Relaxed point defects in Ba5Nb2O10 (Cmc21)

Each is one defect in a periodic cell, named by the atoms that it adds and removes. Nearby atoms may have rearranged, and its site needn't be the most stable one. Unless it was free, the lattice is the bulk crystal's, which may come from another functional.

One interstitial N atom (Ba30NNb12O60, charge +2, atomic moments summing to 0.7 μB), loosely relaxed in r2SCAN:
103
Lattice="-9.0668 -5.3011 0 9.0668 -5.3011 0 0 0 18.1957" pbc="T T T"
O -0.079 -5.309 0.049
Ba -3.048 -5.134 0.031
O 1.472 -2.844 0.126
O -1.495 -2.749 0.113
O 1.504 -8.079 0.23
O -5.945 -5.153 0.282
O 4.467 -7.891 0.359
O 4.6 -2.724 0.397
O -1.912 -9.335 0.775
Ba 6.49 -6.553 1.961
Ba -0.216 -7.087 2.062
Ba 2.694 -1.637 2.102
O 4.177 -5.337 2.224
O 0.126 -0.893 2.323
O -2.513 -5.97 2.357
N 2.994 -4.689 2.421
O 1.991 -5.616 2.478
Ba 3.168 -8.489 2.829
Ba -0.045 -3.589 2.778
Ba -3.273 -8.478 2.96
O -2.058 -2.829 4.187
O 1.155 -8.106 4.35
O -5.886 -5.44 4.398
O 6.3 -5.401 4.425
O -0.013 -5.408 4.656
O 1.484 -2.529 4.707
O -1.595 -7.84 4.805
O 4.28 -7.562 4.814
Ba -9.058 -5.296 4.832
Ba -2.933 -5.326 4.946
O 4.294 -2.84 4.886
Ba 2.996 -5.175 5.175
Nb 6.026 -7.009 5.401
Nb 0.016 -7.098 5.529
Nb -6.096 -6.944 5.575
O -1.535 -1.221 6.744
O 1.476 -6.471 6.902
O -3.152 -3.284 6.927
Ba -2.969 -8.752 7.034
O -4.643 -6.359 6.96
O -7.31 -6.151 7.005
O 4.888 -6.02 6.976
Ba 0.018 -3.547 6.999
Ba 3.062 -8.807 7.067
O -0.07 -8.6 7.079
O -1.212 -6.137 7.065
O 2.813 -3.295 7.223
Nb -2.949 -1.74 8.327
Nb -5.963 -7.073 8.52
Nb 0.074 -7.024 8.458
Ba -8.978 -5.267 9.042
Ba -3.003 -5.263 9.02
Ba 3.148 -5.305 9.14
O -5.822 -5.274 9.235
O 6.409 -5.342 9.198
O 0.387 -5.316 9.332
O -1.519 -2.636 9.276
O 1.488 -7.915 9.444
O -4.481 -7.83 9.434
O 4.639 -7.651 9.382
O -1.414 -7.569 9.522
O 1.702 -2.264 9.752
Ba 6.261 -3.795 11.144
Ba -0.015 -3.593 11.104
Ba -5.839 -3.76 11.156
O -0.285 -9.927 11.531
O -3.257 -4.541 11.519
O 3.708 -4.757 11.596
Ba 0.119 -7.32 11.798
Ba -3.026 -1.893 11.782
Ba 3.385 -2.109 11.945
O 0.132 -5.191 13.441
O 1.469 -2.599 13.535
O -5.898 -5.219 13.6
O -1.344 -2.668 13.575
O 1.661 -8.019 13.676
O 4.499 -7.894 13.743
O -1.67 -7.791 13.675
O 6.197 -5.196 13.713
Ba -2.983 -5.28 13.931
Ba 0.149 -0.108 13.876
Ba 3.191 -5.36 13.972
O 4.613 -2.775 14.271
Nb 0.106 -3.582 14.466
Nb -5.979 -3.593 14.601
Nb -2.781 -8.911 14.69
Ba 0.13 -7.029 15.884
O -1.287 -4.324 15.873
O 1.411 -4.348 15.902
Ba -2.919 -1.939 15.859
O -7.263 -4.399 16.02
O 0.062 -2.01 15.999
O -1.492 -9.515 16.091
O 2.984 -7.278 16.094
Ba -6.126 -6.994 16.085
O -4.61 -4.223 16.078
O -2.71 -7.23 16.493
O 4.991 -4.638 16.458
Nb -0.033 -3.57 17.408
Nb -3.075 -8.744 17.589
Nb 3.081 -8.748 17.557
Ba -8.866 -5.36 18.015
Ba 2.849 -5.337 17.977

One interstitial N atom (Ba30NNb12O60, charge +3), loosely relaxed in HSE06:
103
Lattice="-9.0668 -5.3011 0 9.0668 -5.3011 0 0 0 18.1957" pbc="T T T"
O -0.015 -5.339 0.038
Ba -3.031 -5.118 0.047
O 1.481 -2.895 0.141
O -1.476 -2.816 0.129
O 1.516 -8.175 0.271
O -5.872 -5.181 0.286
O 4.412 -7.865 0.401
O 4.536 -2.984 0.468
O -1.861 -9.266 0.79
Ba 6.558 -6.526 1.904
Ba -0.247 -7.147 2.009
Ba 2.627 -1.627 2.1
O -2.492 -6.006 2.349
O 4.076 -5.301 2.308
O 0.104 -0.935 2.313
O 1.996 -5.58 2.419
N 2.962 -4.781 2.507
Ba -0.127 -3.59 2.836
Ba 3.189 -8.58 2.883
Ba -3.258 -8.429 3.007
O -2.269 -2.877 4.056
O 1.112 -8.1 4.322
O 6.335 -5.439 4.334
O -5.856 -5.454 4.41
O 0.048 -5.406 4.685
O 1.469 -2.49 4.727
O -1.614 -7.78 4.848
O 4.171 -7.405 4.802
Ba 9.059 -5.301 4.849
O 4.247 -2.858 4.872
Ba -2.924 -5.338 4.979
Nb 5.964 -7.01 5.338
Ba 2.96 -5.122 5.359
Nb 0.022 -7.104 5.538
Nb -6.095 -6.936 5.591
O -1.56 -1.274 6.64
O -3.237 -3.24 6.846
O 1.481 -6.509 6.921
O 4.942 -5.943 6.943
O -4.635 -6.392 6.951
O -7.282 -6.117 7.01
Ba 0.025 -3.514 7.029
Ba 3.062 -8.787 7.089
Ba -2.963 -8.709 7.062
O -0.108 -8.559 7.078
O -1.172 -6.082 7.084
O 2.782 -3.253 7.257
Nb 6.14 -7.001 8.271
Nb -5.967 -7.039 8.545
Nb 0.087 -6.981 8.475
Ba -3.003 -5.226 8.999
Ba 0.124 -10.52 9.066
O 6.473 -5.335 9.148
Ba 3.182 -5.278 9.172
O -5.778 -5.241 9.208
O -1.509 -2.645 9.162
O 4.673 -7.597 9.331
O 0.47 -5.306 9.345
O 1.453 -7.944 9.443
O -4.503 -7.813 9.444
O -1.405 -7.485 9.535
O 1.717 -2.205 9.782
Ba 6.287 -3.78 11.116
Ba -5.788 -3.736 11.141
Ba -0.07 -3.575 11.071
O -0.326 -9.936 11.538
O -3.202 -4.433 11.466
O 3.816 -4.816 11.593
Ba 0.126 -7.347 11.814
Ba -3.02 -1.83 11.785
Ba 3.385 -2.174 11.988
O 0.206 -5.176 13.424
O 1.401 -2.547 13.485
O -1.813 -7.723 13.616
O -5.806 -5.218 13.605
O -1.381 -2.759 13.601
O 1.618 -8.125 13.717
O 4.455 -7.869 13.732
O 6.281 -5.187 13.764
Ba 3.204 -5.396 13.944
Ba -2.945 -5.195 13.858
Ba 0.147 -0.103 13.867
O 4.514 -2.959 14.33
Nb 0.132 -3.583 14.457
Nb -5.968 -3.615 14.619
Nb -2.798 -8.886 14.691
Ba -2.884 -1.987 15.834
Ba 0.119 -7.006 15.867
O -1.219 -4.392 15.877
O 1.452 -4.314 15.882
O -7.194 -4.479 16.042
O 0.044 -2.045 16.005
O -1.45 -9.336 16.081
O 2.914 -7.314 16.118
Ba -6.089 -6.998 16.1
O -4.573 -4.152 16.091
O -2.944 -7.252 16.505
O 5.135 -4.793 16.548
Nb -0.016 -3.602 17.409
Nb -3.085 -8.778 17.616
Nb 3.091 -8.774 17.579
Ba 2.876 -5.345 17.839
Ba -8.864 -5.345 17.967

One interstitial N atom (Ba30NNb12O60, charge +2, atomic moments summing to 0.7 μB), loosely relaxed in HSE06:
103
Lattice="-9.0668 -5.3011 0 9.0668 -5.3011 0 0 0 18.1957" pbc="T T T"
O -0.067 -5.318 0.015
Ba -3.059 -5.165 0.033
O 1.474 -2.873 0.079
O -1.487 -2.764 0.087
O -5.964 -5.21 0.228
O 1.529 -8.126 0.27
O 4.459 -7.981 0.382
O 4.632 -2.73 0.399
O -1.902 -9.344 0.762
Ba 6.503 -6.573 1.951
Ba -0.196 -7.055 2.058
Ba 2.666 -1.66 2.072
O 4.191 -5.353 2.163
O 0.121 -0.939 2.312
O -2.478 -5.974 2.354
N 3.055 -4.693 2.416
O 2.034 -5.584 2.5
Ba 3.14 -8.494 2.85
Ba -0.045 -3.596 2.811
Ba -3.268 -8.474 2.97
O -2.083 -2.85 4.204
O 1.124 -8.124 4.382
O -5.859 -5.478 4.371
O 6.333 -5.432 4.412
O -0.002 -5.429 4.677
O 1.493 -2.525 4.725
O -1.613 -7.811 4.834
O 4.275 -7.531 4.811
Ba 0.01 -0.022 4.835
Ba -2.915 -5.322 4.946
O 4.288 -2.861 4.888
Ba 2.976 -5.169 5.204
Nb 6.018 -7.011 5.409
Nb 0.003 -7.108 5.555
Nb -6.077 -6.95 5.57
O -1.537 -1.248 6.745
O 1.473 -6.494 6.91
O -4.632 -6.378 6.946
O -3.186 -3.257 6.945
Ba -2.983 -8.742 7.032
O -7.274 -6.119 6.985
O 4.919 -5.999 6.969
Ba 0.021 -3.536 7.01
Ba 3.066 -8.778 7.077
O -0.117 -8.56 7.114
O -1.193 -6.102 7.094
O 2.796 -3.255 7.243
Nb -2.936 -1.723 8.331
Nb -5.964 -7.035 8.52
Nb 0.077 -6.986 8.484
Ba -8.96 -5.242 9.049
Ba -3.011 -5.249 9.03
Ba 3.171 -5.274 9.143
O 6.439 -5.322 9.168
O -5.79 -5.234 9.197
O 0.461 -5.285 9.313
O -1.535 -2.628 9.287
O -4.498 -7.794 9.439
O 4.652 -7.589 9.394
O 1.458 -7.919 9.452
O -1.395 -7.467 9.586
O 1.717 -2.192 9.762
Ba 6.264 -3.792 11.123
Ba 0.006 -3.583 11.087
Ba -5.829 -3.75 11.15
O -0.304 -9.922 11.542
O -3.294 -4.509 11.521
O 3.717 -4.733 11.61
Ba 0.128 -7.343 11.821
Ba -3.026 -1.893 11.798
Ba 3.391 -2.135 11.963
O 0.104 -5.177 13.415
O 1.419 -2.6 13.478
O -1.742 -7.773 13.635
O -5.904 -5.202 13.592
O -1.372 -2.701 13.591
O 1.643 -8.022 13.73
O 4.468 -7.877 13.748
O 6.191 -5.179 13.725
Ba -2.966 -5.252 13.899
Ba 0.139 -0.116 13.869
Ba 3.207 -5.369 13.975
O 4.567 -2.834 14.307
Nb 0.107 -3.587 14.449
Nb -5.982 -3.602 14.612
Nb -2.795 -8.894 14.681
Ba -2.917 -1.969 15.843
Ba 0.124 -7.031 15.878
O 1.396 -4.361 15.863
O -1.277 -4.335 15.863
O -7.253 -4.42 16.019
O 0.07 -2.036 15.975
O -1.494 -9.479 16.058
O 2.973 -7.31 16.133
Ba -6.133 -6.993 16.092
O -4.609 -4.217 16.061
O -2.747 -7.261 16.471
O 5.027 -4.688 16.51
Nb -0.043 -3.589 17.385
Nb -3.07 -8.761 17.588
Nb 3.076 -8.782 17.564
Ba -8.88 -5.369 17.992
Ba 2.83 -5.351 17.96

One interstitial N atom (Ba30NNb12O60, charge +1, atomic moments summing to 1.4 μB), loosely relaxed in HSE06:
103
Lattice="-9.0668 -5.3011 0 9.0668 -5.3011 0 0 0 18.1957" pbc="T T T"
Ba -3.066 -5.335 0.009
O -5.942 -5.383 0.125
O 0.063 -5.377 0.123
O 6.102 -5.36 0.089
Ba 9.003 -5.337 0.052
O -1.529 -8.27 0.328
O -4.569 -2.955 0.348
O 1.495 -2.999 0.34
O 1.585 -8.252 0.51
O -1.432 -2.925 0.477
O 4.629 -2.891 0.454
Ba -6.223 -6.933 2.064
Ba -0.138 -6.903 2.102
Ba 5.873 -6.886 2.064
O -2.587 -6.024 2.462
O 3.374 -6.012 2.459
O 0.332 -0.759 2.454
Ba -3.044 -8.606 2.819
Ba 2.973 -8.613 2.843
Ba -0.07 -3.357 2.838
O -5.831 -5.546 4.375
O 6.269 -5.547 4.41
O 0.213 -5.529 4.493
O -4.341 -2.732 4.647
O 1.697 -2.739 4.607
O -1.318 -8.03 4.664
O 4.465 -2.852 4.71
Ba 0.046 -10.566 4.843
O 1.451 -8.146 4.79
O -1.578 -2.88 4.773
Ba -2.972 -5.273 4.899
Ba 3.07 -5.266 4.894
Nb -5.988 -7.062 5.492
Nb -2.948 -1.756 5.533
Nb 0.061 -7.066 5.579
O -7.303 -6.189 6.82
Ba -3.001 -8.757 6.91
Ba 3.111 -8.753 6.928
O -4.603 -6.362 6.902
O -1.26 -6.231 6.928
O 4.814 -6.185 6.866
Ba 0.062 -3.522 6.922
O -1.549 -1.099 6.917
O 1.439 -6.392 7.007
O 2.985 -3.251 7.133
O -0.08 -8.566 7.206
O -3.114 -3.247 7.205
Nb -5.977 -6.962 8.422
Nb 0.019 -7.022 8.53
Nb 6.06 -6.972 8.478
Ba 0.032 -0.043 8.753
Ba 2.991 -5.232 9.045
O -5.932 -5.154 9.08
Ba -2.977 -5.243 9.095
O 6.219 -5.139 9.078
O 0.073 -5.201 9.182
O 1.557 -2.22 9.397
O -4.61 -7.644 9.53
O -1.612 -2.378 9.545
O 1.397 -7.703 9.627
O -1.44 -7.552 9.642
O 4.568 -7.409 9.56
Ba -5.872 -3.68 11.149
Ba 5.955 -3.673 11.101
Ba 0.187 -3.598 11.108
N -8.461 -5.161 11.547
O 2.698 -4.468 11.52
O 8.409 -5.086 11.573
O -3.411 -4.565 11.565
Ba 0.044 -7.116 11.988
Ba -2.959 -2.005 11.976
Ba 3.009 -1.865 11.954
O -1.842 -7.883 13.517
O 5.791 -5.068 13.498
O -0.217 -5.029 13.465
O 4.16 -7.74 13.638
O -6.145 -5.065 13.619
O 1.209 -2.514 13.7
O 1.359 -7.95 13.944
O -4.601 -7.844 13.913
Ba -3.12 -5.345 14.036
Ba 2.987 -5.254 13.993
O -1.575 -2.505 14.007
Ba 0.021 -0.093 14.356
Nb -0.09 -3.549 14.64
Nb 5.965 -3.546 14.593
Nb 2.948 -8.792 14.652
O 1.27 -4.315 15.944
O 7.324 -4.293 15.93
O -4.742 -4.238 15.971
O -1.378 -4.336 16.113
O 4.652 -4.31 16.09
O -3.015 -7.317 16.221
Ba -0.062 -7.125 16.192
O -7.427 -4.366 16.164
Ba 2.984 -1.859 16.16
Ba -3.139 -1.85 16.168
O 2.935 -7.321 16.269
O -0.002 -2.005 16.287
Nb 6.005 -3.573 17.549
Nb -6.096 -3.606 17.596
Nb -0.045 -3.594 17.58
Ba 2.98 -5.34 18.189

One interstitial N atom (Ba30NNb12O60, atomic moments summing to 0.7 μB), loosely relaxed in HSE06:
103
Lattice="-9.0668 -5.3011 0 9.0668 -5.3011 0 0 0 18.1957" pbc="T T T"
Ba -3.065 -5.326 0.002
Ba -0.075 -0.044 0
O -5.868 -5.411 0.101
O 0.13 -5.369 0.111
O 6.141 -5.375 0.069
O -1.536 -8.249 0.308
O 1.487 -2.951 0.279
O -4.575 -2.971 0.381
O -1.439 -2.952 0.443
O 1.576 -8.324 0.526
O 4.624 -2.953 0.493
Ba -6.23 -6.94 2.051
Ba -0.12 -6.904 2.089
Ba 5.884 -6.885 2.059
O 3.369 -6.017 2.449
O 0.311 -0.763 2.439
O -2.559 -6.009 2.46
Ba -3.024 -8.604 2.829
Ba -0.069 -3.358 2.822
Ba 2.985 -8.622 2.852
O -5.816 -5.563 4.366
O 6.262 -5.549 4.415
O 0.217 -5.553 4.472
O -4.306 -2.761 4.628
O 1.723 -2.755 4.593
O -1.289 -8.068 4.674
O 4.487 -2.866 4.725
O 1.466 -8.169 4.811
O -1.546 -2.861 4.783
Ba -9.019 -5.276 4.877
Ba -2.956 -5.263 4.913
Ba 3.072 -5.263 4.896
Nb -5.971 -7.069 5.498
Nb -2.946 -1.759 5.541
Nb 0.076 -7.069 5.59
O -7.298 -6.23 6.823
Ba -2.976 -8.758 6.935
O -4.594 -6.368 6.903
O -1.273 -6.266 6.91
O 4.785 -6.235 6.853
Ba 0.076 -3.471 6.949
O -1.577 -1.075 6.945
Ba 3.11 -8.736 6.961
O 1.441 -6.373 6.992
O 3.006 -3.265 7.142
O -3.08 -3.262 7.203
O -0.043 -8.563 7.26
Nb -5.984 -6.972 8.428
Nb 0.019 -6.998 8.541
Nb 6.068 -6.986 8.483
Ba 0.036 -0.022 8.975
O -5.937 -5.159 9.063
Ba -2.995 -5.242 9.115
O 0.035 -5.15 9.11
Ba 3.029 -5.244 9.052
O 6.101 -5.151 9.086
O 1.567 -2.245 9.419
O -4.602 -7.625 9.54
O 4.564 -7.483 9.524
O 1.431 -7.585 9.643
O -1.615 -2.362 9.582
O -1.435 -7.526 9.656
Ba 0.186 -3.67 11.11
Ba 5.974 -3.691 11.123
Ba -5.939 -3.71 11.152
O 8.354 -4.914 11.524
O 2.726 -4.449 11.518
N 0.654 -10.116 11.587
O -3.438 -4.571 11.573
Ba 2.982 -1.836 11.937
Ba 0.043 -7.308 12.026
Ba -2.98 -2.001 11.958
O -0.161 -5.067 13.45
O 5.796 -5.081 13.525
O -1.881 -7.828 13.591
O 4.138 -7.72 13.629
O 1.144 -2.483 13.634
O -6.111 -5.071 13.659
O -4.65 -7.88 13.91
Ba -3.118 -5.342 14.015
Ba 2.962 -5.262 13.965
O -1.651 -2.621 13.977
O 1.367 -7.903 14.061
Ba -0.001 -0.036 14.186
Nb -0.097 -3.563 14.598
Nb 5.93 -3.549 14.607
Nb 2.963 -8.788 14.67
O -1.743 -9.569 15.919
O 1.291 -4.278 15.902
O -4.698 -4.197 15.968
O -1.346 -4.412 16.096
O 4.648 -4.339 16.103
Ba -3.131 -1.83 16.133
Ba 2.944 -1.818 16.115
O -3.087 -7.316 16.241
Ba -0.103 -7.111 16.171
O -7.39 -4.417 16.168
O -0.066 -2.021 16.233
O 2.948 -7.327 16.314
Nb -0.046 -3.595 17.537
Nb -6.091 -3.62 17.601
Nb 5.996 -3.578 17.552
Ba 2.976 -5.325 18.179

One interstitial N atom (Ba30NNb12O60, charge -1), loosely relaxed in HSE06:
103
Lattice="-9.0668 -5.3011 0 9.0668 -5.3011 0 0 0 18.1957" pbc="T T T"
O 5.955 -5.47 0.008
Ba 3.01 -5.405 0.01
Ba -0.026 -0.051 0.012
O -1.545 -8.394 0.362
O 1.5 -3.181 0.427
O -4.544 -3.132 0.403
O 1.627 -8.258 0.455
O -1.409 -3.007 0.494
O 4.634 -2.985 0.47
Ba -6.117 -6.916 2.054
Ba -0.134 -6.909 2.053
Ba 5.912 -6.936 2.086
O -2.648 -6.113 2.45
O 3.366 -6.087 2.467
N 0.713 -0.627 2.461
O -0.761 -0.491 2.542
Ba -2.981 -8.733 2.842
Ba 2.961 -8.702 2.851
Ba -0.021 -3.155 2.878
O 0.21 -5.547 4.391
O -5.739 -5.576 4.461
O 6.085 -5.555 4.539
O -1.287 -8.051 4.671
O -4.329 -2.828 4.7
O 1.759 -2.802 4.73
O 1.491 -8.14 4.806
O -1.564 -2.871 4.847
O 4.529 -2.881 4.79
Ba 0.051 -10.532 4.949
Ba -2.936 -5.306 4.874
Ba 3.103 -5.279 4.886
Nb 0.09 -7.036 5.534
Nb -5.922 -7.084 5.557
Nb -2.981 -1.8 5.594
Ba -2.929 -8.771 6.947
O 1.458 -6.337 6.948
O 4.76 -6.296 6.948
O -7.244 -6.23 6.892
O -1.226 -6.22 6.872
Ba 3.106 -8.76 6.957
O -4.54 -6.4 6.973
Ba 0.1 -3.44 6.967
O -1.581 -1.061 6.983
O -0.013 -8.56 7.208
O -3.054 -3.273 7.279
O 3.021 -3.272 7.25
Nb -5.953 -6.98 8.493
Nb 0.085 -6.977 8.47
Nb 6.119 -6.975 8.519
Ba 0.056 -10.545 9.084
Ba -2.961 -5.263 9.085
Ba 3.081 -5.256 9.084
O -5.875 -5.138 9.099
O 0.129 -5.15 9.113
O 6.181 -5.131 9.111
O -1.414 -7.475 9.533
O -4.578 -7.652 9.609
O 1.473 -7.661 9.557
O 4.639 -7.43 9.628
O -1.546 -2.336 9.606
O 1.6 -2.141 9.557
Ba -5.843 -3.696 11.139
Ba 0.199 -3.69 11.145
Ba 6.243 -3.68 11.14
O -0.331 -9.853 11.546
O -3.365 -4.572 11.548
O 2.649 -4.557 11.547
Ba 0.089 -7.278 11.943
Ba -2.924 -1.986 11.972
Ba 3.094 -1.982 11.956
O -6.278 -5.025 13.471
O -0.239 -5.024 13.474
O 5.801 -5.022 13.455
O -1.731 -7.845 13.695
O 4.311 -7.837 13.694
O 1.288 -2.54 13.729
O -4.491 -7.722 13.91
O 1.555 -7.72 13.92
Ba -3.052 -5.357 14.002
Ba 2.995 -5.35 13.999
O -1.465 -2.417 13.953
Ba -0.023 -0.048 14.004
Nb 2.967 -8.841 14.627
Nb -0.062 -3.553 14.648
Nb 5.983 -3.544 14.619
O -4.758 -4.366 15.918
O 1.269 -4.395 15.941
O 7.3 -4.39 15.92
O 1.609 -9.567 16.039
O 4.609 -4.259 16.032
Ba -0.061 -7.198 16.093
O -1.424 -4.281 16.05
Ba -3.079 -1.909 16.11
Ba 2.968 -1.901 16.087
O -2.97 -7.362 16.279
O 3.106 -7.358 16.291
O 0.075 -2.075 16.329
Nb -0.018 -3.656 17.59
Nb 6.004 -3.652 17.559
Nb -6.058 -3.648 17.566
O -6.028 -5.476 18.17
O -0.047 -5.498 18.188
Ba -3.028 -5.401 18.186

One interstitial N atom (Ba30NNb12O60, charge -2, atomic moments summing to 0.7 μB), loosely relaxed in HSE06:
103
Lattice="-9.0668 -5.3011 0 9.0668 -5.3011 0 0 0 18.1957" pbc="T T T"
O 5.792 -5.478 0.035
Ba 2.96 -5.339 0.073
Ba -0.027 -0.053 0.051
O 4.56 -2.899 0.311
O 1.528 -8.171 0.388
O 1.489 -3.06 0.395
O -1.63 -8.486 0.454
O -1.374 -2.811 0.48
O -4.711 -3.441 0.581
Ba -5.88 -6.557 1.905
Ba -0.39 -6.852 2.048
Ba 5.785 -7.117 2.08
O -2.901 -6.106 2.331
O 3.379 -6.249 2.4
O 0.7 -0.424 2.46
Ba 2.723 -8.664 2.915
Ba 5.758 -3.416 2.919
Ba 0.332 -3.104 2.955
N 2.98 -3.107 3.794
O 6.267 -5.613 4.344
O -1.203 -7.988 4.445
O 0.264 -5.532 4.382
O -1.706 -2.934 4.542
O -5.844 -5.508 4.584
O -4.443 -2.679 4.712
Ba 3.091 -5.542 4.936
Ba -3.098 -5.326 4.891
Ba 0.124 -10.505 5.012
O 1.543 -8.036 5.011
O -4.153 -7.807 5.069
O 1.128 -2.285 5.152
Nb 3.041 -1.945 5.41
Nb -0.009 -7.011 5.524
Nb -2.902 -1.82 5.482
O -1.27 -6.192 6.845
O 4.862 -6.173 6.912
O -1.556 -1.125 6.896
Ba -5.9 -3.591 6.982
O 1.368 -6.274 7.082
Ba 0.017 -3.477 7.117
O -3.053 -3.296 7.128
O 2.98 -3.226 7.056
Ba -3.006 -8.676 7.187
O -0.158 -8.563 7.161
O -4.583 -6.187 7.199
O -7.213 -5.966 7.158
Nb 6.065 -6.995 8.417
Nb -5.985 -6.906 8.42
Nb 0.087 -7.055 8.47
Ba 3.054 -5.125 9.05
Ba -9.029 -5.294 9.112
Ba -2.927 -5.216 9.123
O 6.226 -5.263 9.247
O 0.037 -5.313 9.335
O 4.557 -7.549 9.432
O 1.534 -2.354 9.419
O 1.389 -7.88 9.549
O -1.512 -7.546 9.459
O 4.416 -2.65 9.457
O -1.593 -2.476 9.462
O -5.875 -5.416 9.653
Ba 6.198 -3.652 11.144
Ba 0.152 -3.654 11.153
Ba -5.834 -3.545 11.213
O 2.644 -4.606 11.531
O -0.388 -9.883 11.57
O -3.224 -4.457 11.58
Ba 3.07 -1.954 11.803
Ba 0.052 -7.252 11.893
Ba -2.899 -1.905 11.872
O -6.217 -5.007 13.472
O -0.226 -5.048 13.53
O 5.86 -5.033 13.498
O 4.418 -7.836 13.736
O 1.696 -7.64 13.743
O 1.35 -2.569 13.712
O -1.606 -7.886 13.767
O -4.393 -7.707 13.751
O -1.405 -2.393 13.823
Ba 3.008 -5.298 13.95
Ba -3.053 -5.281 13.963
Ba 9.039 -5.307 13.99
Nb -3.064 -8.805 14.613
Nb 2.993 -8.811 14.612
Nb -0.049 -3.517 14.629
O 1.516 -9.341 15.9
O -4.805 -4.387 15.943
Ba -0.01 -7.087 15.991
Ba 6.004 -7.062 15.953
O 7.249 -4.468 15.977
O 1.245 -4.384 15.952
O -1.467 -4.151 16.023
O 4.585 -4.204 15.964
Ba 2.967 -1.931 15.997
O -2.907 -7.366 16.244
O 3.179 -7.32 16.328
O 0.096 -2.021 16.257
Nb -6.15 -3.612 17.548
Nb 5.981 -3.685 17.553
Nb -0.026 -3.553 17.589
O -6.451 -5.466 17.897
Ba -3.004 -5.36 18.033
O -0.16 -5.392 18.178

One interstitial N atom (Ba30NNb12O60, charge -3), relaxed in HSE06:
103
Lattice="-9.0668 -5.3011 0 9.0668 -5.3011 0 0 0 18.1957" pbc="T T T"
O 5.775 -5.495 0.05
Ba 2.946 -5.32 0.126
Ba -0.072 -0.067 0.079
O 4.538 -2.909 0.249
O -1.645 -8.472 0.437
O 1.493 -8.217 0.405
O 1.463 -3.027 0.362
O -1.43 -2.826 0.414
O -4.767 -3.596 0.651
Ba -5.862 -6.567 1.766
Ba 5.754 -7.197 2.092
Ba -0.408 -6.844 2.054
O -2.859 -6.097 2.309
O 3.36 -6.382 2.372
O 0.689 -0.403 2.466
Ba 2.634 -8.784 2.939
Ba 5.725 -3.402 2.988
Ba 0.367 -3.097 2.999
N 3.027 -3.205 3.521
O 6.189 -5.642 4.338
O -1.128 -8.014 4.418
O -5.807 -5.68 4.367
O 0.306 -5.554 4.376
O -1.716 -2.927 4.551
O -4.453 -2.724 4.758
Ba 3.099 -5.633 4.862
Ba -3.148 -5.317 4.944
O 1.585 -8.04 5.079
Ba -8.905 -5.222 5.102
Nb 3.085 -2.169 5.059
O -4.008 -7.753 5.189
O 1.106 -2.268 5.225
Nb 0.003 -7.018 5.532
Nb -2.91 -1.834 5.499
O -1.253 -6.182 6.841
O 4.831 -6.197 6.943
O -1.59 -1.067 6.916
O 3.032 -3.141 6.974
O 1.376 -6.242 7.11
Ba -5.889 -3.492 7.119
O -0.167 -8.54 7.178
Ba 0.015 -3.479 7.15
O -2.992 -3.279 7.151
Ba -2.988 -8.668 7.264
O -4.553 -5.961 7.339
O -7.269 -5.771 7.299
Nb -5.991 -6.832 8.288
Nb 6.065 -6.988 8.434
Nb 0.1 -7.039 8.479
Ba 3.072 -5.023 9.019
Ba -9.017 -5.293 9.176
Ba -2.92 -5.213 9.187
O 6.179 -5.279 9.324
O 4.564 -7.601 9.429
O 0.008 -5.313 9.372
O 4.433 -2.607 9.437
O 1.551 -2.419 9.364
O 1.408 -7.868 9.546
O -1.492 -7.552 9.486
O -1.589 -2.448 9.502
O -5.962 -5.462 9.744
Ba 0.182 -3.623 11.143
Ba -2.887 -8.911 11.158
Ba -5.853 -3.561 11.223
O 2.695 -4.614 11.524
O -0.356 -9.835 11.616
O -3.266 -4.441 11.623
Ba 3.084 -1.942 11.71
Ba 0.065 -7.234 11.89
Ba -2.926 -1.888 11.875
O -6.206 -4.993 13.502
O -0.229 -5.04 13.507
O 5.894 -5.025 13.498
O -4.379 -7.715 13.716
O 1.723 -7.599 13.745
O 1.355 -2.57 13.69
O -1.584 -7.873 13.786
O 4.433 -7.798 13.786
O -1.403 -2.385 13.804
Ba 3.022 -5.278 13.931
Ba -3.065 -5.275 13.976
Ba 9.041 -5.298 14
Nb -3.056 -8.789 14.608
Nb 2.996 -8.792 14.627
Nb -0.049 -3.511 14.603
O 1.498 -9.281 15.88
O 1.247 -4.371 15.931
O 4.59 -4.215 15.939
Ba -0.008 -7.06 15.98
Ba 6.012 -7.056 15.951
O 7.245 -4.481 15.986
O -4.809 -4.379 15.959
O -1.466 -4.174 15.994
Ba 2.958 -1.955 15.951
O -2.912 -7.372 16.227
O 0.071 -2.02 16.227
O 3.193 -7.319 16.4
Nb 5.983 -3.713 17.548
Nb -6.177 -3.632 17.567
Nb -0.039 -3.55 17.565
O -6.552 -5.49 17.797
Ba -2.979 -5.38 18.017
O -0.14 -5.388 18.163
